Relaxed crystal structures

Cs3SbO4 (Pmmn), relaxed in r2SCAN:
{"group": "Pmmn", "origin": 2, "cell": {"a": 6.583, "b": 9.112, "c": 6.81}, "sites": [["Cs", "2a", 0.25, 0.25, 0.2119], ["Cs", "4e", 0.25, 0.0047, 0.7202], ["Sb", "2b", 0.25, 0.75, 0.2909], ["O", "4e", 0.25, 0.5767, 0.14], ["O", "4f", 0.5204, 0.25, 0.5416]]}

Cs3SbO4 (Pnma), relaxed in r2SCAN:
{"group": "Pnma", "cell": {"a": 12.908, "b": 9.236, "c": 6.858}, "sites": [["Cs", "4c", 0.0761, 0.25, 0.1502], ["Cs", "8d", 0.1468, 0.0066, 0.7027], ["Sb", "4c", 0.3882, 0.25, 0.7752], ["O", "4c", 0.0046, 0.25, 0.5569], ["O", "4c", 0.2675, 0.25, 0.9319], ["O", "8d", 0.1106, 0.5815, 0.1198]]}

Cs3SbO3(O2) (P212121), no spin, relaxed in r2SCAN:
{"group": "P2_12_12_1", "cell": {"a": 12.891, "b": 9.622, "c": 6.697}, "sites": [["Cs", "4a", 0.0807, 0.2483, 0.4201], ["Cs", "4a", 0.1464, -0.0002, 0.9732], ["Cs", "4a", 0.1446, 0.4845, 0.924], ["Sb", "4a", 0.1182, 0.768, 0.5171], ["O", "4a", 0.0034, 0.2318, 0.836], ["O", "4a", 0.2629, 0.2563, 0.1736], ["O", "4a", 0.1089, 0.9556, 0.4383], ["O", "4a", 0.1107, 0.584, 0.3567], ["O", "4a", 0.1641, 0.7028, 0.2371]]}

Cs5SbO5 (Pna21), relaxed in r2SCAN:
{"group": "Pna2_1", "cell": {"a": 13.932, "b": 11.001, "c": 7.824}, "sites": [["Cs", "4a", 0.0211, 0.9205, 0.919], ["Cs", "4a", 0.5672, 0.8879, 0.0857], ["Cs", "4a", 0.5775, 0.7827, 0.5474], ["Cs", "4a", 0.3299, 0.6762, 0.2793], ["Cs", "4a", 0.7126, 0.5205, 0.2533], ["Sb", "4a", 0.6979, 0.1562, 0.2932], ["O", "4a", 0.027, 0.8409, 0.2596], ["O", "4a", 0.6264, 0.0392, 0.4175], ["O", "4a", 0.7707, 0.0743, 0.1242], ["O", "4a", 0.7824, 0.2371, 0.4436], ["O", "4a", 0.6172, 0.2727, 0.1882]]}

Cs5SbO5 (Pna21), no spin, relaxed in r2SCAN:
{"group": "Pna2_1", "cell": {"a": 13.937, "b": 10.992, "c": 7.824}, "sites": [["Cs", "4a", 0.0218, 0.0796, 0], ["Cs", "4a", 0.0671, 0.3881, 0.1676], ["Cs", "4a", 0.0779, 0.2825, 0.6286], ["Cs", "4a", 0.1698, 0.823, 0.8598], ["Cs", "4a", 0.2126, 0.0195, 0.3354], ["Sb", "4a", 0.1978, 0.6563, 0.3748], ["O", "4a", 0.0271, 0.1589, 0.3406], ["O", "4a", 0.1165, 0.7721, 0.2695], ["O", "4a", 0.127, 0.5395, 0.501], ["O", "4a", 0.2176, 0.2388, 0.0234], ["O", "4a", 0.2295, 0.0739, 0.7062]]}

Cs11Sb3O13 (Pm), relaxed in r2SCAN:
{"group": "Pm", "cell": {"a": 6.813, "b": 9.158, "c": 12.738, "beta": 90.15}, "sites": [["Cs", "1a", 0, 0, 0], ["Cs", "1a", 0.232, 0, 0.5117], ["Cs", "1b", 0.5347, 0.5, 0.6562], ["Cs", "2c", 0.1, 0.2779, 0.7342], ["Cs", "2c", 0.1452, 0.2564, 0.2286], ["Cs", "2c", 0.5448, 0.27, 0.9282], ["Cs", "2c", 0.6715, 0.2488, 0.4206], ["Sb", "1a", 0.5818, 0, 0.1754], ["Sb", "1a", 0.6677, 0, 0.6885], ["Sb", "1b", 0.1074, 0.5, 0.464], ["O", "1a", 0.3957, 0, 0.0646], ["O", "1a", 0.4355, 0, 0.3015], ["O", "1a", 0.808, 0, 0.5606], ["O", "1a", 0.8458, 0, 0.8028], ["O", "1b", 0.3206, 0.5, 0.8511], ["O", "1b", 0.9418, 0.5, 0.5823], ["O", "1b", 0.9541, 0.5, 0.3403], ["O", "2c", 0.2614, 0.3287, 0.4628], ["O", "2c", 0.5094, 0.1688, 0.696], ["O", "2c", 0.7454, 0.1659, 0.1658]]}

Cs11Sb3O12(O2) (P1), no spin, relaxed in r2SCAN:
{"group": "P1", "cell": {"a": 6.913, "b": 8.559, "c": 12.984, "alpha": 88.76, "beta": 86.2, "gamma": 92.45}, "sites": [["Cs", "1a", 0, 0.09, 0], ["Cs", "1a", 0.235, 0.968, 0.5237], ["Cs", "1a", 0.5427, 0.6226, 0.6831], ["Cs", "1a", 0.0635, 0.3223, 0.7419], ["Cs", "1a", 0.0163, 0.7734, 0.7827], ["Cs", "1a", 0.0833, 0.2028, 0.2865], ["Cs", "1a", -0.0827, 0.5874, 0.1368], ["Cs", "1a", 0.4919, 0.3418, 0.9572], ["Cs", "1a", 0.443, 0.8072, 0.9834], ["Cs", "1a", 0.6338, 0.3163, 0.4782], ["Cs", "1a", 0.7215, 0.7994, 0.4084], ["Sb", "1a", 0.577, 0.0818, 0.1924], ["Sb", "1a", 0.5673, 1.0781, 0.7405], ["Sb", "1a", 0.1318, 0.5232, 0.4759], ["O", "1a", 0.3528, 0.0852, 0.1163], ["O", "1a", 0.4993, 0.0801, 0.3344], ["O", "1a", 0.616, -0.0235, 0.6143], ["O", "1a", 0.7292, 1.0115, 0.8433], ["O", "1a", 0.2866, 0.5675, 0.8547], ["O", "1a", 0.1453, 0.5498, 0.9457], ["O", "1a", 0.9749, 0.6213, 0.5783], ["O", "1a", 1.0138, 0.539, 0.3491], ["O", "1a", 0.1474, 0.307, 0.5074], ["O", "1a", 0.3827, 0.619, 0.4744], ["O", "1a", 0.6096, 0.2958, 0.7206], ["O", "1a", 0.3069, 1.0332, 0.7918], ["O", "1a", 0.7378, 0.2608, 0.1526], ["O", "1a", 0.7245, 0.9052, 0.1609]]}

Cs11Sb3O13 (P1), relaxed in r2SCAN:
{"group": "P1", "cell": {"a": 6.896, "b": 8.471, "c": 12.981, "alpha": 89.24, "beta": 85.96, "gamma": 91.77}, "sites": [["Cs", "1a", 0, 0.09, 0], ["Cs", "1a", 0.2237, 0.9606, 0.527], ["Cs", "1a", 0.5682, 0.6292, 0.6836], ["Cs", "1a", 0.0674, 0.3123, 0.746], ["Cs", "1a", 0.044, 0.7552, 0.7915], ["Cs", "1a", 0.0807, 0.1979, 0.2872], ["Cs", "1a", 0.9422, 0.5822, 0.1275], ["Cs", "1a", 0.481, 0.3514, 0.9596], ["Cs", "1a", 0.4566, 0.8049, 0.982], ["Cs", "1a", 0.6319, 0.3065, 0.479], ["Cs", "1a", 0.7133, 0.7875, 0.3995], ["Sb", "1a", 0.5758, 0.0806, 0.1915], ["Sb", "1a", 0.5756, 0.075, 0.739], ["Sb", "1a", 0.1307, 0.5164, 0.4819], ["O", "1a", 0.3538, 0.0832, 0.1134], ["O", "1a", 0.4923, 0.075, 0.3331], ["O", "1a", 0.6144, 0.9826, 0.6078], ["O", "1a", 0.749, -0.0033, 0.8323], ["O", "1a", 0.177, 0.5478, 0.9354], ["O", "1a", 0.9645, 0.6113, 0.5839], ["O", "1a", 0.0254, 0.5384, 0.3525], ["O", "1a", 0.1452, 0.2977, 0.5109], ["O", "1a", 0.3803, 0.612, 0.4892], ["O", "1a", 0.6073, 0.2968, 0.7271], ["O", "1a", 0.3198, 0.0225, 0.7946], ["O", "1a", 0.7352, 0.2614, 0.1553], ["O", "1a", 0.7264, 0.9022, 0.1592]]}

Cs11Sb3O13 (P1), relaxed in r2SCAN:
{"group": "P1", "cell": {"a": 6.897, "b": 8.378, "c": 13.314, "alpha": 87.94, "beta": 87.43, "gamma": 91.9}, "sites": [["Cs", "1a", 0, 0.09, 0], ["Cs", "1a", 0.2317, 0.9444, 0.4988], ["Cs", "1a", 0.61, 0.6326, 0.6807], ["Cs", "1a", 0.0816, 0.326, 0.7451], ["Cs", "1a", 0.0931, 0.7797, 0.7788], ["Cs", "1a", 0.0849, 0.2074, 0.2813], ["Cs", "1a", 0.9592, 0.588, 0.1138], ["Cs", "1a", 0.4778, 0.3594, 0.9633], ["Cs", "1a", 0.4608, 0.8079, 0.9939], ["Cs", "1a", 0.644, 0.2777, 0.4998], ["Cs", "1a", 0.7073, 0.7401, 0.3719], ["Sb", "1a", 0.5875, 0.0874, 0.194], ["Sb", "1a", 0.5635, 0.0752, 0.7624], ["Sb", "1a", 0.1424, 0.507, 0.4779], ["O", "1a", 0.3562, 0.0894, 0.1227], ["O", "1a", 0.5266, 0.0756, 0.3338], ["O", "1a", 0.5189, 0.9793, 0.6393], ["O", "1a", 0.7497, 0.961, 0.833], ["O", "1a", 0.1762, 0.5632, 0.9307], ["O", "1a", 0.9762, 0.6165, 0.5671], ["O", "1a", 0.0669, 0.5471, 0.345], ["O", "1a", 0.1188, 0.2842, 0.5075], ["O", "1a", 0.3987, 0.5814, 0.498], ["O", "1a", 0.6426, 0.2918, 0.7406], ["O", "1a", 0.3292, 0.0665, 0.8427], ["O", "1a", 0.7426, 0.2709, 0.1529], ["O", "1a", 0.7337, 0.907, 0.161]]}

Cs11Sb3O13 (P1), relaxed in r2SCAN:
{"group": "P1", "cell": {"a": 13.38, "b": 8.675, "c": 6.874, "alpha": 91.87, "beta": 87.9, "gamma": 84.69}, "sites": [["Cs", "1a", 0.09, 0.23, 0.15], ["Cs", "1a", 0.5486, 0.215, 0.3301], ["Cs", "1a", 0.9567, 0.5842, 0.7554], ["Cs", "1a", 0.4425, 0.6866, 0.5337], ["Cs", "1a", 0.1562, -0.1176, 0.6742], ["Cs", "1a", 0.2428, 0.3699, 0.6019], ["Cs", "1a", 0.3963, 0.5003, 0.0218], ["Cs", "1a", 0.8333, 0.442, 0.258], ["Cs", "1a", 0.8792, 0.9261, 0.1911], ["Cs", "1a", 0.6553, 0.4152, 0.7512], ["Cs", "1a", 0.6907, -0.0695, 0.6909], ["Sb", "1a", 0.1343, 0.6812, 0.1733], ["Sb", "1a", 0.6263, 0.7176, 0.1148], ["Sb", "1a", 0.9197, 0.1415, 0.6894], ["O", "1a", 0.04, 0.2083, 0.5829], ["O", "1a", 0.5316, 0.7526, -0.0792], ["O", "1a", 1.0139, 0.6048, 0.2641], ["O", "1a", 0.2361, 0.6394, 0.3531], ["O", "1a", 0.7541, 0.6919, -0.0166], ["O", "1a", 0.8087, 0.1952, 0.5342], ["O", "1a", 0.1725, 0.5756, -0.0685], ["O", "1a", 0.1133, 0.8953, 0.1304], ["O", "1a", 0.6234, 0.8753, 0.3098], ["O", "1a", 0.6038, 0.5274, 0.2298], ["O", "1a", 0.9301, -0.0761, 0.7077], ["O", "1a", 0.8943, 0.2373, 0.9396], ["O", "1a", 0.4547, 0.3762, 0.6419]]}

Cs11Sb3O13 (P-1), relaxed in r2SCAN:
{"group": "P-1", "cell": {"a": 22.978, "b": 9.185, "c": 6.866, "alpha": 90.04, "beta": 93.49, "gamma": 85.34}, "sites": [["Cs", "2i", 0.0431, 0.2431, 0.8585], ["Cs", "2i", 0.2406, 0.7021, 0.4013], ["Cs", "2i", 0.3272, 0.1802, 0.7087], ["Cs", "2i", 0.0822, 0.9892, 0.3147], ["Cs", "2i", 0.083, 0.4775, 0.3165], ["Cs", "2i", 0.2001, 0.9546, 0.8386], ["Cs", "2i", 0.2026, 0.4668, 0.8406], ["Cs", "2i", 0.3631, 0.941, 0.278], ["Cs", "2i", 0.3631, 0.4077, 0.2838], ["Cs", "2i", 0.4761, 0.9196, 0.7382], ["Cs", "2i", 0.4747, 0.3914, 0.7436], ["Sb", "2i", 0.064, 0.7372, 0.7396], ["Sb", "2i", 0.2187, 0.2056, 0.2689], ["Sb", "2i", 0.3483, 0.6802, 0.8504], ["O", "2i", 0.9986, 0.7491, 0.557], ["O", "2i", 0.1325, 0.7227, 0.5984], ["O", "2i", 0.0629, 0.9079, 0.8925], ["O", "2i", 0.0633, 0.5692, 0.8968], ["O", "2i", 0.2831, 0.1913, 0.1089], ["O", "2i", 0.1497, 0.2204, 0.1035], ["O", "2i", 0.2207, 0.0358, 0.4241], ["O", "2i", 0.2217, 0.3747, 0.4238], ["O", "2i", 0.283, 0.7013, 1.0061], ["O", "2i", 0.4179, 0.6717, 1.014], ["O", "2i", 0.3461, 0.8411, 0.6784], ["O", "2i", 0.3454, 0.5056, 0.7061], ["O", "2i", 0.4361, 0.1746, 0.499]]}
